Relaxed structures from a DFT study of SiH adsorbed on Si/Ti-terminated C54-TiSi2(131) (axes a < b < c)

They can include metastable forms and reference structures, such as a clean host or a free molecule. Learned potentials proposed many of the starting structures, and made any amorphous part.

A slab (HSi49Ti24), relaxed in rev-vdW-DF2 with the first 36 atoms held:
74
Lattice="11.2998 0 0 -0.3276 9.7828 0 0 0 22.5" pbc="T T F"
Ti 2.534 0.134 6.02
Si -0.004 1.211 6
Si 8.731 2.317 6.04
Ti 6.192 3.394 6.02
Si 3.653 4.472 6
Si 1.088 5.578 6.04
Ti 9.849 6.655 6.02
Si 7.311 7.733 6
Si 4.746 8.839 6.04
Si 6.667 0.95 6.576
Si 4.103 2.057 6.615
Ti 1.564 3.134 6.596
Si 10.325 4.211 6.576
Si 7.76 5.317 6.615
Ti 5.221 6.395 6.596
Si 2.682 7.472 6.576
Si 0.117 8.578 6.615
Ti 8.879 9.656 6.596
Si 4.083 0.167 8.302
Si 1.518 1.274 8.342
Ti 10.279 2.351 8.322
Si 7.74 3.428 8.302
Si 5.175 4.535 8.342
Ti 2.636 5.612 8.322
Si 0.098 6.689 8.302
Si 8.832 7.796 8.342
Ti 6.294 8.873 8.322
Si 8.189 1.013 8.918
Ti 5.651 2.09 8.898
Si 3.112 3.168 8.878
Si 0.547 4.274 8.918
Ti 9.308 5.351 8.898
Si 6.769 6.428 8.878
Si 4.204 7.535 8.918
Ti 1.666 8.612 8.898
Si 10.427 9.69 8.878
Si 0.534 2.368 10.603
Si 9.306 3.482 10.605
Si 4.153 5.656 10.592
Si 7.828 8.916 10.618
Si 5.601 0.271 10.691
Ti 3.049 1.328 10.674
Ti 6.699 4.601 10.73
Si 1.604 6.792 10.692
Ti 10.361 7.856 10.682
Ti 9.731 1.039 11.228
Si 7.235 2.156 11.19
Ti 2.078 4.306 11.219
Si 10.888 5.41 11.168
Ti 5.74 7.568 11.217
Si 3.24 8.677 11.177
Si 4.594 3.263 11.288
Si 8.267 6.532 11.313
Si 0.63 9.774 11.286
Ti 10.84 3.513 12.848
Ti 7.128 0.321 12.905
Si 4.68 1.306 12.945
Si 8.467 4.415 12.886
Ti 3.136 6.812 12.875
Si 2 2.445 12.95
Si 5.502 5.726 12.958
Si 0.688 7.801 12.96
Si 9.33 8.99 13
Ti 6.225 3.329 13.419
Ti 9.838 6.497 13.42
Si -0.035 1.049 13.51
Si 3.554 4.332 13.521
Si 1.064 5.405 13.514
Si 7.266 7.696 13.477
Si 4.716 8.667 13.496
Ti 2.226 9.779 13.462
Si 8.799 2.085 13.604
Si 7.373 5.61 14.599
H 7.415 5.557 16.101

A slab (HSi49Ti24), relaxed in rev-vdW-DF2 with the first 36 atoms held:
74
Lattice="11.2998 0 0 -0.3276 9.7828 0 0 0 22.5" pbc="T T F"
Ti 2.534 0.134 6.02
Si -0.004 1.211 6
Si 8.731 2.317 6.04
Ti 6.192 3.394 6.02
Si 3.653 4.472 6
Si 1.088 5.578 6.04
Ti 9.849 6.655 6.02
Si 7.311 7.733 6
Si 4.746 8.839 6.04
Si 6.667 0.95 6.576
Si 4.103 2.057 6.615
Ti 1.564 3.134 6.596
Si 10.325 4.211 6.576
Si 7.76 5.317 6.615
Ti 5.221 6.395 6.596
Si 2.682 7.472 6.576
Si 0.117 8.578 6.615
Ti 8.879 9.656 6.596
Si 4.083 0.167 8.302
Si 1.518 1.274 8.342
Ti 10.279 2.351 8.322
Si 7.74 3.428 8.302
Si 5.175 4.535 8.342
Ti 2.636 5.612 8.322
Si 0.098 6.689 8.302
Si 8.832 7.796 8.342
Ti 6.294 8.873 8.322
Si 8.189 1.013 8.918
Ti 5.651 2.09 8.898
Si 3.112 3.168 8.878
Si 0.547 4.274 8.918
Ti 9.308 5.351 8.898
Si 6.769 6.428 8.878
Si 4.204 7.535 8.918
Ti 1.666 8.612 8.898
Si 10.427 9.69 8.878
Si 5.636 0.206 10.6
Si 0.498 2.393 10.597
Si 4.17 5.651 10.621
Si 7.841 8.891 10.609
Ti 3.05 1.32 10.657
Si 9.246 3.525 10.689
Ti 6.702 4.585 10.676
Si 1.608 6.796 10.705
Ti 10.362 7.855 10.69
Ti 9.722 1.04 11.213
Si 7.226 2.139 11.175
Ti 2.083 4.314 11.223
Si 10.878 5.414 11.178
Ti 5.743 7.549 11.239
Si 3.237 8.678 11.222
Si 0.957 0.009 11.304
Si 4.611 3.256 11.274
Si 8.263 6.514 11.284
Si 4.737 1.214 12.77
Ti 7.15 0.245 12.851
Si 1.853 2.443 12.865
Ti 10.766 3.553 12.889
Si 8.309 4.536 12.927
Ti 3.15 6.812 12.911
Si 5.638 5.695 13.011
Si 0.703 7.854 12.979
Si 9.299 8.978 12.968
Ti 2.588 0.112 13.534
Si 11.191 1.068 13.54
Si 8.709 2.112 13.5
Ti 6.164 3.191 13.505
Si 3.569 4.34 13.505
Si 1.048 5.418 13.502
Ti 9.857 6.524 13.456
Si 7.275 7.551 13.497
Si 4.773 8.635 13.582
Si 3.818 2.255 14.739
H 5.359 2.483 15.208
